Relaxed point defects in CsGaSi2Sb4Se12 (Cc)

Each is one defect in a periodic cell, named by the atoms that it adds and removes. Nearby atoms may have rearranged, and its site needn't be the most stable one. Unless it was free, the lattice is the bulk crystal's, which may come from another functional.

One interstitial Sb atom (Cs4Ga4Sb17Se48Si8, charge +5), loosely relaxed in r2SCAN+rVV10:
81
Lattice="-14.7796 0 -0.0047 0 14.8135 0 -7.3746 7.4068 -10.7087" pbc="T T T"
Si -9.297 9.287 -10.672
Ga -20.503 13.024 -10.701
Cs -7.551 18.67 -10.698
Ga -13.058 20.155 -10.676
Se -17.985 17.416 -10.054
Se -11.342 9.37 -9.658
Se -10.872 20.178 -9.658
Se -18.305 12.815 -9.474
Se -18.759 20.603 -9.499
Se -18.187 9.382 -9.448
Se -11.53 13.205 -9.345
Se -14.41 16.446 -9.313
Se -7.565 9.504 -9.192
Se -10.681 16.6 -9.239
Se -7.528 12.794 -9.144
Se -14.675 19.811 -8.912
Sb -14.344 13.99 -8.4
Sb -7.642 15.229 -8.366
Sb -7.434 7.066 -8.324
Sb -14.736 7.504 -8.316
Sb -18.585 15.081 -8.181
Si -18.523 7.57 -8.111
Sb -10.881 11.125 -7.811
Si -11.074 14.878 -7.819
Sb -11.343 18.629 -7.687
Sb -17.811 19.042 -7.654
Sb -18.961 11 -7.591
Se -5.484 18.377 -7.163
Se -13.331 10.961 -7.109
Se -8.86 18.663 -6.896
Se -16.797 7.164 -6.682
Se -5.522 7.858 -6.708
Se -16.563 11.095 -6.605
Se -16.533 14.831 -6.558
Se -9.169 7.561 -6.455
Se -9.289 14.53 -6.469
Se -5.712 14.551 -6.488
Se -12.94 15.055 -6.51
Se -13.15 7.068 -6.349
Ga -12.904 9.253 -5.472
Si -9.1 5.532 -5.39
Cs -7.591 11.112 -5.42
Ga -5.409 16.802 -5.328
Si -16.841 12.896 -5.238
Cs -14.573 3.856 -5.139
Se -10.76 9.382 -4.358
Se -3.248 16.794 -4.321
Se -11.086 5.485 -4.245
Se -4.062 12.895 -4.171
Se -3.151 5.554 -4.062
Se -3.918 9.114 -4.124
Se -11.08 12.898 -4.103
Se -11.47 16.55 -4.091
Se -7.294 5.283 -4.013
Se -15.011 12.994 -3.923
Se -7.31 16.835 -3.886
Se -14.431 9.831 -3.637
Sb -7.141 7.705 -3.148
Sb -7.419 14.425 -2.937
Sb -14.954 15.403 -2.844
Sb -14.558 7.371 -2.739
Si -3.555 7.351 -2.722
Si -11.261 14.723 -2.712
Sb -11.836 10.903 -2.622
Sb -10.678 3.629 -2.474
Sb -3.967 3.639 -2.482
Sb -3.522 11.015 -2.385
Se -13.104 3.876 -1.606
Se -5.966 10.992 -1.62
Se -1.604 3.614 -1.402
Se -5.378 6.958 -1.407
Se -9.036 7.167 -1.351
Se -9.437 14.958 -1.353
Se -13.046 14.506 -1.303
Se -1.876 7.797 -1.241
Se -9.177 11.054 -1.068
Se -1.897 14.684 -1.055
Se -5.787 14.905 -1.031
Se -12.992 7.902 -0.75
Cs -7.328 3.35 -0.237
Si -8.657 9.009 -0.156

One interstitial Sb atom (Cs4Ga4Sb17Se48Si8, charge +3), loosely relaxed in r2SCAN+rVV10:
81
Lattice="-14.7796 0 -0.0047 0 14.8135 0 -7.3746 7.4068 -10.7087" pbc="T T T"
Si -9.13 9.234 -10.648
Cs -14.739 10.994 -10.518
Se -18.088 12.794 -9.682
Se -18.693 16.823 -9.678
Se -11.722 12.981 -9.629
Se -11.122 9.247 -9.535
Se -11.223 16.767 -9.515
Se -10.586 20.166 -9.549
Se -18.489 20.503 -9.523
Se -17.948 9.227 -9.385
Se -14.97 16.726 -9.312
Se -7.356 9.347 -9.202
Se -7.182 12.626 -9.056
Se -14.316 19.839 -9.002
Sb -7.483 15.114 -8.705
Sb -7.176 6.892 -8.353
Sb -15.07 14.319 -8.342
Si -11.535 14.858 -8.33
Sb -14.55 7.518 -8.158
Si -18.298 7.419 -8.045
Sb -10.801 11.217 -7.858
Sb -17.971 18.573 -7.856
Sb -11.818 18.7 -7.851
Sb -18.766 11.145 -7.83
Se -9.593 14.312 -7.217
Se -13.189 10.892 -7.014
Se -5.616 18.684 -7.014
Se -16.396 11.28 -6.75
Se -5.359 7.71 -6.697
Se -13.121 15.007 -6.719
Se -8.973 18.364 -6.712
Se -16.586 7.06 -6.583
Se -9.131 7.231 -6.625
Se -16.806 15.041 -6.557
Se -6.31 14.964 -6.293
Se -12.958 6.948 -6.248
Cs -7.306 11.11 -5.456
Ga -12.83 9.177 -5.355
Si -16.746 13.081 -5.399
Si -9.059 5.403 -5.263
Ga -5.409 17.037 -5.316
Cs -14.864 3.81 -5.164
Sb -8.788 16.123 -5.233
Se -10.606 9.369 -4.446
Se -3.987 12.967 -4.355
Se -3.983 9.194 -4.178
Se -10.709 12.984 -4.169
Se -3.31 16.879 -4.2
Se -11.045 5.424 -4.135
Se -14.976 12.883 -3.956
Se -11.398 16.563 -4.027
Se -7.282 5.459 -3.865
Se -3.374 5.651 -3.922
Se -14.612 9.561 -3.778
Se -6.998 2.365 -3.381
Sb -7.499 7.929 -3.005
Sb -14.796 15.26 -2.938
Sb -14.856 7.19 -2.834
Sb -7.155 14.529 -2.77
Si -11.04 14.676 -2.696
Si -3.772 7.505 -2.649
Sb -11.335 10.962 -2.591
Sb -3.328 11.159 -2.59
Sb -10.641 3.65 -2.266
Sb -3.955 3.7 -2.291
Se -5.728 11.286 -1.687
Se -13.102 3.734 -1.646
Se -8.964 10.984 -1.488
Se -12.868 14.411 -1.368
Se -1.528 3.62 -1.335
Se -5.617 7.304 -1.327
Se -9.265 15.01 -1.289
Se -9.29 7.25 -1.238
Se -2.025 7.904 -1.217
Se -1.755 14.664 -1.108
Se -13.146 7.691 -0.955
Se -5.588 15.178 -0.874
Cs -14.692 11.137 -0.263
Si -9.325 9.223 -0.079
Ga -12.872 5.495 -0.021
Ga -5.294 12.949 -0.032

One interstitial Sb atom (Cs4Ga4Sb17Se48Si8, charge +2, atomic moments summing to 0.5 μB), loosely relaxed in r2SCAN+rVV10:
81
Lattice="-14.7796 0 -0.0047 0 14.8135 0 -7.3746 7.4068 -10.7087" pbc="T T T"
Ga -12.839 20.325 -10.682
Cs -14.725 10.967 -10.541
Se -11.158 9.244 -9.66
Se -18.047 12.806 -9.651
Se -11.629 12.939 -9.608
Se -18.645 16.783 -9.598
Se -10.674 20.177 -9.614
Se -18.661 20.511 -9.523
Se -18.079 9.245 -9.403
Se -10.894 16.654 -9.358
Se -7.359 9.35 -9.304
Se -14.89 16.751 -9.278
Se -7.113 12.544 -9.102
Se -14.547 19.95 -9.027
Sb -7.467 15.003 -8.604
Sb -7.334 6.946 -8.315
Sb -14.973 14.323 -8.341
Sb -14.68 7.592 -8.242
Si -11.374 14.746 -8.229
Si -18.415 7.438 -8.059
Sb -10.774 11.105 -7.878
Sb -18.782 11.173 -7.806
Sb -18.004 18.63 -7.846
Sb -11.498 18.659 -7.75
Se -9.492 14.012 -7.098
Se -13.17 10.941 -7.023
Se -5.643 18.628 -6.973
Se -8.979 18.735 -6.812
Se -5.456 7.724 -6.693
Se -16.394 11.216 -6.746
Se -13.034 14.98 -6.701
Se -16.687 7.102 -6.618
Se -9.152 7.621 -6.562
Se -16.729 14.982 -6.541
Se -13.044 7.041 -6.347
Se -6.144 14.805 -6.28
Ga -12.901 9.219 -5.355
Cs -7.328 11.084 -5.41
Si -16.705 13.011 -5.38
Cs -14.792 3.844 -5.305
Si -9.188 5.682 -5.344
Sb -8.651 15.933 -5.255
Ga -5.369 16.944 -5.324
Se -10.719 9.393 -4.332
Se -3.941 12.926 -4.312
Se -11.164 5.537 -4.194
Se -3.249 16.853 -4.24
Se -3.995 9.167 -4.139
Se -10.767 12.954 -4.086
Se -11.265 16.57 -4.128
Se -3.389 5.615 -3.974
Se -7.418 5.542 -3.924
Se -14.939 12.847 -3.934
Se -14.673 9.565 -3.756
Se -6.953 2.362 -3.415
Sb -14.817 15.271 -3.015
Sb -14.814 7.172 -2.852
Sb -7.456 7.963 -2.941
Sb -7.254 14.542 -2.806
Si -3.758 7.443 -2.658
Si -11.044 14.731 -2.7
Sb -11.425 10.984 -2.468
Sb -3.353 11.115 -2.514
Sb -10.58 3.729 -2.417
Sb -3.933 3.658 -2.337
Se -13.022 3.74 -1.693
Se -5.759 11.219 -1.651
Se -1.499 3.622 -1.397
Se -9.023 11.019 -1.429
Se -12.894 14.54 -1.392
Se -5.582 7.198 -1.311
Se -9.297 15.057 -1.266
Se -9.248 7.276 -1.182
Se -2.003 7.796 -1.23
Se -1.773 14.666 -1.189
Se -13.14 7.703 -0.941
Se -5.622 15.125 -0.894
Cs -14.745 11.135 -0.153
Ga -12.8 5.494 -0.054
Si -1.766 1.825 -0.019
Si -9.285 9.248 -0.016

Se in place of one Cs atom (Cs3Ga4Sb16Se49Si8, charge +1), loosely relaxed in r2SCAN+rVV10:
80
Lattice="-14.7796 0 -0.0047 0 14.8135 0 -7.3746 7.4068 -10.7087" pbc="T T T"
Si -9.213 9.327 -10.685
Ga -12.96 20.306 -10.702
Ga -20.308 12.792 -10.637
Se -10.784 20.215 -9.682
Se -11.23 9.361 -9.606
Se -18.141 12.73 -9.626
Se -18.85 20.435 -9.584
Se -18.146 9.195 -9.39
Se -11.372 13.1 -9.394
Se -18.435 16.303 -9.346
Se -10.813 16.647 -9.299
Se -14.871 16.707 -9.298
Se -7.487 9.485 -9.194
Se -7.413 12.915 -9.222
Se -14.668 19.924 -9.042
Sb -7.527 7.005 -8.347
Sb -14.769 14.275 -8.297
Sb -7.452 15.33 -8.257
Sb -14.83 7.534 -8.24
Si -18.62 7.369 -8.132
Si -11.121 14.852 -7.939
Sb -18.859 11.11 -7.771
Sb -10.778 11.15 -7.755
Sb -11.39 18.669 -7.751
Sb -18.047 18.816 -7.71
Se -13.23 10.996 -7.036
Se -5.624 18.65 -6.859
Se -8.938 18.756 -6.805
Se -16.896 6.848 -6.703
Se -5.59 7.699 -6.718
Se -16.473 11.166 -6.722
Se -9.329 14.532 -6.57
Se -16.642 14.945 -6.604
Se -12.981 15.089 -6.607
Se -9.232 7.663 -6.463
Se -5.634 14.696 -6.545
Se -13.206 7.081 -6.304
Ga -13.003 9.288 -5.357
Cs -7.433 11.29 -5.399
Si -16.749 12.994 -5.369
Ga -5.442 16.76 -5.351
Si -9.211 5.663 -5.343
Cs -14.635 18.497 -5.336
Se -3.978 12.899 -4.277
Se -3.264 16.835 -4.297
Se -11.198 5.51 -4.197
Se -10.878 9.407 -4.227
Se -10.749 13.002 -4.153
Se -11.315 16.629 -4.205
Se -3.989 9.123 -4.066
Se -3.342 5.603 -3.955
Se -7.42 5.498 -3.928
Se -15.017 12.867 -3.894
Se -14.769 9.612 -3.715
Se -7.216 17.042 -3.743
Sb -14.943 7.188 -3.007
Sb -7.308 7.913 -2.976
Sb -14.881 15.296 -2.96
Sb -7.339 14.603 -2.937
Si -11.099 14.818 -2.824
Si -3.689 7.405 -2.596
Sb -10.648 3.623 -2.46
Sb -11.651 11.147 -2.498
Sb -4.003 3.591 -2.408
Sb -3.405 11.106 -2.423
Se -13.097 3.726 -1.654
Se -5.86 11.18 -1.668
Se -12.687 7.317 -1.475
Se -12.904 14.529 -1.451
Se -1.598 3.672 -1.405
Se -9.371 15.095 -1.352
Se -5.519 7.101 -1.266
Se -9.284 11.075 -1.271
Se -9.139 7.219 -1.237
Se -1.931 7.731 -1.164
Se -1.781 14.72 -1.064
Se -5.74 15.085 -0.986
Si -9.224 9.165 -0.078
Se -12.901 9.251 -0.089
Cs -7.336 3.54 -0.01

Se in place of one Cs atom (Cs3Ga4Sb16Se49Si8, charge +3), relaxed in r2SCAN+rVV10:
80
Lattice="-14.7796 0 -0.0047 0 14.8135 0 -7.3746 7.4068 -10.7087" pbc="T T T"
Cs -14.696 10.917 -10.695
Ga -20.282 12.746 -10.628
Se -10.733 20.23 -9.729
Se -11.189 9.377 -9.621
Se -18.888 20.445 -9.595
Se -18.172 12.782 -9.538
Se -18.137 9.241 -9.398
Se -11.313 13.099 -9.389
Se -7.415 9.482 -9.287
Se -7.454 12.842 -9.266
Se -18.524 16.396 -9.347
Se -10.661 16.631 -9.308
Se -14.987 16.694 -9.236
Se -14.627 19.904 -9.049
Sb -7.544 7.019 -8.367
Sb -14.829 7.513 -8.268
Sb -14.767 14.253 -8.271
Si -18.649 7.404 -8.176
Sb -7.48 15.211 -8.24
Si -11.085 14.851 -7.941
Sb -11.285 18.681 -7.795
Sb -18.861 11.094 -7.712
Sb -10.762 11.14 -7.74
Sb -17.988 18.94 -7.672
Se -13.218 11.004 -7.044
Se -8.831 18.785 -6.865
Se -5.569 18.742 -6.783
Se -16.935 6.826 -6.74
Se -5.605 7.717 -6.746
Se -16.466 11.153 -6.711
Se -5.559 14.747 -6.583
Se -12.946 15.13 -6.631
Se -9.243 7.672 -6.478
Se -9.32 14.568 -6.506
Se -16.592 14.923 -6.539
Se -13.199 7.05 -6.35
Si -9.147 5.672 -5.365
Ga -13.059 9.258 -5.399
Cs -14.596 18.494 -5.376
Cs -7.463 11.226 -5.308
Si -16.732 12.964 -5.342
Ga -5.434 16.813 -5.327
Se -11.146 5.488 -4.254
Se -4 12.933 -4.303
Se -3.256 16.844 -4.288
Se -10.965 9.362 -4.191
Se -11.274 16.603 -4.172
Se -4.077 9.111 -4.092
Se -10.81 12.997 -4.089
Se -7.376 5.491 -3.932
Se -3.354 5.627 -3.946
Se -14.867 9.552 -3.809
Se -15.031 12.809 -3.831
Se -7.233 17.027 -3.745
Sb -15.023 7.149 -3.081
Sb -14.851 15.273 -3.001
Sb -7.334 7.888 -2.94
Sb -7.345 14.588 -2.926
Si -11.104 14.822 -2.738
Si -3.728 7.424 -2.592
Sb -10.597 3.651 -2.477
Sb -11.639 11.141 -2.467
Sb -3.463 11.097 -2.47
Sb -3.992 3.604 -2.395
Se -13.071 3.788 -1.73
Se -5.869 11.121 -1.6
Se -1.57 3.707 -1.439
Se -12.784 7.35 -1.432
Se -12.928 14.567 -1.388
Se -9.275 11.03 -1.27
Se -9.348 15.069 -1.299
Se -5.531 7.094 -1.241
Se -9.183 7.154 -1.215
Se -1.937 7.807 -1.209
Se -1.822 14.775 -1.143
Se -5.7 15.078 -1.017
Si -9.272 9.106 -0.081
Si -1.809 1.95 -0.015
Se -13.067 9.259 -0.024
Ga -5.556 12.903 -0.002

Se in place of one Cs atom (Cs3Ga4Sb16Se49Si8, charge -1), loosely relaxed in r2SCAN+rVV10:
80
Lattice="-14.7796 0 -0.0047 0 14.8135 0 -7.3746 7.4068 -10.7087" pbc="T T T"
Si -9.224 9.316 -10.688
Ga -20.403 12.912 -10.706
Se -21.455 16.552 -10.651
Si -16.421 16.678 -10.682
Ga -12.898 20.321 -10.697
Se -18.233 12.843 -9.672
Se -10.733 20.193 -9.654
Se -11.23 9.353 -9.6
Se -18.337 16.657 -9.508
Se -18.753 20.486 -9.494
Se -18.168 9.264 -9.395
Se -11.409 13.101 -9.423
Se -10.697 16.566 -9.256
Se -14.583 16.754 -9.321
Se -7.482 9.477 -9.201
Se -7.456 12.969 -9.226
Se -14.659 20.031 -9.074
Sb -7.454 6.991 -8.339
Sb -14.741 7.658 -8.282
Sb -14.769 14.363 -8.298
Sb -7.442 15.371 -8.213
Si -18.486 7.432 -8.067
Si -11.102 14.784 -7.883
Sb -18.857 11.217 -7.794
Sb -10.736 11.192 -7.78
Sb -18.025 18.611 -7.811
Sb -11.369 18.598 -7.769
Se -13.163 11.04 -6.991
Se -5.657 18.407 -6.996
Se -16.436 11.265 -6.811
Se -8.949 18.711 -6.766
Se -5.533 7.698 -6.706
Se -16.73 7.145 -6.642
Se -16.624 14.999 -6.561
Se -12.97 15.077 -6.582
Se -9.18 7.633 -6.457
Se -9.437 14.337 -6.465
Se -5.599 14.529 -6.543
Se -13.07 7.132 -6.401
Cs -7.418 11.25 -5.361
Si -16.673 13.037 -5.373
Ga -5.416 16.613 -5.402
Cs -14.722 18.544 -5.429
Si -9.244 5.632 -5.329
Ga -12.961 9.297 -5.347
Se -3.284 16.753 -4.256
Se -11.238 5.512 -4.192
Se -10.86 9.407 -4.181
Se -3.875 12.866 -4.231
Se -3.485 5.493 -4.118
Se -4.05 9.134 -4.138
Se -11.329 16.58 -4.122
Se -10.843 12.915 -3.984
Se -7.486 5.447 -3.888
Se -14.943 12.873 -3.89
Se -14.81 9.594 -3.828
Se -7.213 16.961 -3.806
Sb -14.94 7.16 -3.128
Sb -7.399 7.876 -2.959
Sb -7.354 14.558 -2.919
Sb -14.83 15.302 -2.944
Si -3.744 7.321 -2.773
Si -11.111 14.789 -2.707
Sb -10.713 3.649 -2.42
Sb -4.07 3.565 -2.444
Sb -3.281 11.01 -2.439
Sb -11.508 11.03 -2.269
Se -13.173 3.785 -1.689
Se -5.721 11.151 -1.632
Se -8.99 11.006 -1.453
Se -1.655 3.667 -1.413
Se -5.517 7.058 -1.361
Se -2.005 7.658 -1.351
Se -13.007 7.623 -1.305
Se -12.927 14.544 -1.341
Se -9.344 15.104 -1.289
Se -9.124 7.268 -1.106
Se -1.771 14.718 -1.077
Se -5.693 15.083 -1.032
Cs -7.359 3.596 -0.002

Se in place of one Cs atom (Cs3Ga4Sb16Se49Si8, charge -3), loosely relaxed in r2SCAN+rVV10:
80
Lattice="-14.7796 0 -0.0047 0 14.8135 0 -7.3746 7.4068 -10.7087" pbc="T T T"
Ga -20.392 12.814 -10.697
Se -21.794 19.583 -10.333
Se -11.267 9.392 -9.72
Se -18.607 16.737 -9.665
Se -10.719 20.24 -9.68
Se -18.202 12.773 -9.647
Se -18.28 20.463 -9.552
Se -17.992 9.202 -9.405
Se -7.509 9.161 -9.402
Se -11.366 13.09 -9.439
Se -10.754 16.679 -9.309
Se -14.83 16.79 -9.276
Se -7.319 12.512 -9.024
Se -14.569 20.033 -9.036
Sb -7.591 6.391 -8.625
Sb -14.796 14.363 -8.333
Sb -7.374 15.022 -8.336
Sb -14.623 7.659 -8.213
Si -18.366 7.36 -8.067
Si -11.106 14.858 -7.999
Sb -18.79 11.087 -7.809
Sb -10.678 11.111 -7.848
Sb -18.116 18.53 -7.821
Sb -11.439 18.704 -7.767
Se -5.781 18.381 -7.073
Se -13.074 11.001 -6.953
Se -5.507 7.501 -6.94
Se -16.355 11.239 -6.816
Se -16.61 7.198 -6.577
Se -9.332 14.509 -6.62
Se -16.602 14.973 -6.552
Se -12.949 15.1 -6.649
Se -9.084 18.741 -6.635
Se -5.674 14.48 -6.469
Se -12.935 7.116 -6.357
Se -9.067 7.714 -5.955
Cs -7.369 11.062 -5.394
Si -16.625 12.993 -5.383
Ga -5.49 16.656 -5.449
Cs -14.767 3.846 -5.293
Ga -12.838 9.267 -5.272
Si -9.303 5.672 -5.158
Se -3.346 16.82 -4.351
Se -3.839 12.852 -4.273
Se -4.068 9.147 -4.174
Se -11.283 16.621 -4.185
Se -3.508 5.585 -4.119
Se -11.296 5.514 -4.019
Se -10.8 9.464 -4.046
Se -10.822 12.963 -4.031
Se -14.895 12.834 -3.909
Se -7.297 16.901 -3.861
Se -14.691 9.557 -3.751
Se -7.568 5.298 -3.686
Sb -7.509 7.807 -3.057
Sb -7.351 14.501 -2.974
Sb -14.776 15.269 -2.967
Sb -14.818 7.153 -2.882
Si -11.109 14.841 -2.771
Si -3.808 7.377 -2.738
Sb -4.095 3.623 -2.507
Sb -3.263 10.997 -2.467
Sb -10.758 3.61 -2.361
Sb -11.553 11.164 -2.252
Se -13.195 3.624 -1.592
Se -5.697 11.164 -1.633
Se -1.703 3.723 -1.471
Se -9.014 11.03 -1.431
Se -12.866 14.521 -1.356
Se -1.997 14.806 -1.393
Se -9.322 15.095 -1.353
Se -5.565 7.108 -1.34
Se -2.061 7.733 -1.319
Se -9.213 7.266 -1.139
Se -5.697 15.077 -1.095
Se -13.181 7.599 -0.957
Si -1.854 1.875 -0.102
Cs -7.364 3.586 -0.035
Si -9.229 9.259 -0.026
Ga -5.503 12.938 -0.003

Se in place of one Cs atom (Cs3Ga4Sb16Se49Si8, charge +2, atomic moments summing to 0.7 μB), relaxed in r2SCAN+rVV10:
80
Lattice="-14.7796 0 -0.0047 0 14.8135 0 -7.3746 7.4068 -10.7087" pbc="T T T"
Si -9.189 9.336 -10.696
Cs -14.71 10.919 -10.694
Ga -20.295 12.773 -10.632
Se -10.756 20.225 -9.694
Se -11.198 9.367 -9.599
Se -18.166 12.761 -9.566
Se -18.867 20.437 -9.587
Se -18.137 9.221 -9.387
Se -11.347 13.097 -9.394
Se -18.479 16.381 -9.365
Se -10.766 16.644 -9.318
Se -14.954 16.703 -9.253
Se -7.449 9.489 -9.227
Se -7.443 12.912 -9.249
Se -14.642 19.917 -9.059
Sb -7.529 7.011 -8.363
Sb -14.833 7.52 -8.26
Sb -14.782 14.261 -8.278
Si -18.636 7.386 -8.155
Sb -7.476 15.309 -8.244
Si -11.117 14.857 -7.951
Sb -11.347 18.675 -7.768
Sb -18.856 11.097 -7.725
Sb -10.762 11.152 -7.739
Sb -18.015 18.89 -7.677
Se -13.219 11.004 -7.038
Se -5.602 18.684 -6.833
Se -8.888 18.752 -6.848
Se -16.919 6.828 -6.724
Se -5.596 7.696 -6.726
Se -16.463 11.156 -6.711
Se -16.618 14.924 -6.55
Se -12.972 15.104 -6.619
Se -9.228 7.655 -6.473
Se -9.337 14.573 -6.548
Se -5.629 14.697 -6.547
Se -13.201 7.061 -6.337
Si -9.172 5.649 -5.367
Ga -13.039 9.266 -5.384
Cs -14.627 18.492 -5.363
Cs -7.439 11.264 -5.321
Si -16.729 12.97 -5.339
Ga -5.437 16.777 -5.345
Se -3.972 12.912 -4.268
Se -3.26 16.841 -4.293
Se -11.168 5.493 -4.247
Se -10.927 9.381 -4.217
Se -11.292 16.617 -4.183
Se -4.028 9.12 -4.078
Se -10.763 13.012 -4.131
Se -7.398 5.477 -3.934
Se -3.356 5.614 -3.945
Se -14.82 9.575 -3.763
Se -15.008 12.829 -3.85
Se -7.225 17.026 -3.746
Sb -14.997 7.16 -3.056
Sb -7.327 7.888 -2.971
Sb -14.858 15.279 -2.977
Sb -7.33 14.59 -2.926
Si -11.093 14.824 -2.775
Si -3.713 7.418 -2.594
Sb -10.624 3.649 -2.475
Sb -11.63 11.161 -2.499
Sb -4.004 3.592 -2.399
Sb -3.42 11.094 -2.432
Se -13.087 3.774 -1.704
Se -5.853 11.152 -1.628
Se -12.756 7.344 -1.458
Se -1.59 3.684 -1.416
Se -12.906 14.537 -1.416
Se -5.533 7.095 -1.261
Se -9.257 11.043 -1.307
Se -9.351 15.076 -1.32
Se -9.163 7.181 -1.232
Se -1.933 7.776 -1.19
Se -1.786 14.74 -1.093
Se -5.711 15.097 -0.999
Si -9.246 9.137 -0.095
Se -12.994 9.293 -0.078
Ga -5.559 12.912 -0.003

Se in place of one Cs atom (Cs3Ga4Sb16Se49Si8, charge -2, atomic moments summing to 0.6 μB), loosely relaxed in r2SCAN+rVV10:
80
Lattice="-14.7796 0 -0.0047 0 14.8135 0 -7.3746 7.4068 -10.7087" pbc="T T T"
Ga -20.361 12.828 -10.705
Ga -12.869 20.341 -10.703
Se -21.791 19.828 -10.217
Se -11.251 9.37 -9.665
Se -18.178 12.764 -9.651
Se -18.608 16.719 -9.655
Se -10.712 20.239 -9.666
Se -18.282 20.451 -9.559
Se -18.064 9.21 -9.404
Se -7.474 9.195 -9.417
Se -11.354 13.093 -9.445
Se -10.745 16.672 -9.315
Se -14.814 16.774 -9.283
Se -7.283 12.522 -9.023
Se -14.579 20.017 -9.049
Sb -7.549 6.657 -8.494
Sb -14.786 14.35 -8.324
Sb -7.356 15.023 -8.325
Sb -14.674 7.643 -8.233
Si -18.381 7.355 -8.086
Si -11.094 14.856 -7.997
Sb -18.798 11.118 -7.794
Sb -10.678 11.143 -7.829
Sb -18.107 18.515 -7.815
Sb -11.44 18.682 -7.772
Se -5.775 18.383 -7.081
Se -13.082 11.014 -6.97
Se -5.517 7.495 -6.885
Se -16.365 11.223 -6.805
Se -16.656 7.2 -6.577
Se -9.319 14.501 -6.619
Se -16.599 14.961 -6.551
Se -12.936 15.085 -6.644
Se -9.084 18.696 -6.627
Se -12.992 7.092 -6.38
Se -5.674 14.48 -6.447
Se -9.18 7.655 -6.212
Si -16.629 12.984 -5.378
Ga -5.493 16.662 -5.441
Cs -14.76 3.829 -5.294
Ga -12.859 9.249 -5.322
Cs -7.391 11.111 -5.34
Si -9.321 5.654 -5.212
Se -3.337 16.822 -4.353
Se -3.84 12.85 -4.258
Se -4.081 9.138 -4.151
Se -10.764 9.408 -4.153
Se -11.298 16.598 -4.192
Se -3.499 5.564 -4.101
Se -11.288 5.537 -4.036
Se -10.838 12.932 -4.043
Se -14.884 12.837 -3.916
Se -7.561 5.362 -3.762
Se -7.282 16.928 -3.831
Se -14.653 9.564 -3.744
Sb -7.464 7.826 -2.969
Sb -7.358 14.52 -2.96
Sb -14.793 15.265 -2.976
Sb -14.799 7.152 -2.892
Si -11.123 14.81 -2.776
Si -3.782 7.366 -2.733
Sb -4.089 3.599 -2.491
Sb -3.273 10.996 -2.455
Sb -10.735 3.601 -2.392
Sb -11.524 11.068 -2.317
Se -13.165 3.623 -1.594
Se -5.705 11.162 -1.632
Se -1.694 3.716 -1.437
Se -9.017 10.998 -1.445
Se -12.889 14.495 -1.358
Se -2.016 14.802 -1.391
Se -5.558 7.084 -1.33
Se -2.042 7.725 -1.314
Se -9.35 15.079 -1.348
Se -9.204 7.244 -1.123
Se -5.718 15.089 -1.066
Se -13.145 7.604 -0.983
Si -1.885 1.864 -0.102
Cs -7.387 3.601 -0.032
Si -9.229 9.244 -0.011

Se in place of one Ga atom (Cs4Ga3Sb16Se49Si8, charge +3), loosely relaxed in r2SCAN+rVV10:
80
Lattice="-14.7796 0 -0.0047 0 14.8135 0 -7.3746 7.4068 -10.7087" pbc="T T T"
Si -9.241 9.288 -10.693
Ga -12.899 20.315 -10.659
Cs -14.753 10.963 -10.589
Se -11.237 9.339 -9.603
Se -18.014 12.74 -9.633
Se -18.489 16.693 -9.632
Se -10.737 20.25 -9.597
Se -18.118 9.083 -9.363
Se -11.443 13.074 -9.435
Se -14.794 16.726 -9.376
Se -7.475 9.475 -9.25
Se -10.92 16.641 -9.349
Se -18.991 20.288 -9.177
Se -14.642 19.986 -9.021
Se -7.031 12.758 -8.832
Sb -7.871 15.286 -8.553
Sb -7.447 7.053 -8.289
Sb -14.924 14.357 -8.289
Sb -14.75 7.618 -8.22
Si -11.287 14.839 -7.99
Si -18.507 7.39 -7.892
Sb -17.575 18.419 -7.944
Sb -18.741 11.084 -7.805
Sb -10.771 11.157 -7.767
Sb -11.35 18.644 -7.713
Se -5.866 14.183 -7.29
Se -13.186 11.012 -6.993
Se -5.221 18.767 -7.046
Se -8.847 18.64 -6.871
Se -16.389 11.243 -6.705
Se -9.453 14.567 -6.652
Se -16.718 7.024 -6.565
Se -5.578 7.783 -6.61
Se -13.075 15.098 -6.61
Se -16.727 15.035 -6.513
Se -13.077 7.08 -6.366
Se -9.198 7.554 -6.449
Si -9.137 5.522 -5.37
Ga -12.942 9.25 -5.36
Si -16.737 13.058 -5.355
Se -5.367 16.7 -5.366
Cs -7.44 11.056 -5.304
Cs -14.584 3.85 -5.195
Se -11.142 5.445 -4.267
Se -10.781 9.355 -4.303
Se -4.001 12.976 -4.341
Se -3.989 9.227 -4.137
Se -10.823 12.936 -4.081
Se -11.333 16.553 -4.123
Se -3.371 5.673 -3.973
Se -3.433 16.899 -4.006
Se -7.394 5.325 -3.913
Se -14.993 12.866 -3.884
Se -7.257 16.776 -3.942
Se -14.698 9.588 -3.743
Sb -7.396 7.779 -3.026
Sb -7.279 14.332 -2.867
Sb -14.775 15.272 -2.918
Sb -14.772 7.207 -2.825
Si -3.723 7.511 -2.661
Si -11.084 14.748 -2.737
Sb -11.453 10.974 -2.456
Sb -3.388 11.185 -2.508
Sb -10.678 3.634 -2.44
Sb -4.093 3.903 -2.237
Se -13.106 3.808 -1.596
Se -5.768 11.164 -1.594
Se -8.995 10.957 -1.528
Se -1.627 3.669 -1.406
Se -9.278 15.071 -1.353
Se -5.535 7.164 -1.317
Se -12.868 14.501 -1.319
Se -9.2 7.18 -1.25
Se -1.979 7.838 -1.222
Se -1.802 14.713 -1.131
Se -5.677 15.069 -1.03
Se -13.153 7.778 -0.874
Cs -14.842 11.21 -0.194
Si -9.177 9.167 -0.134
Ga -12.743 5.584 -0.03
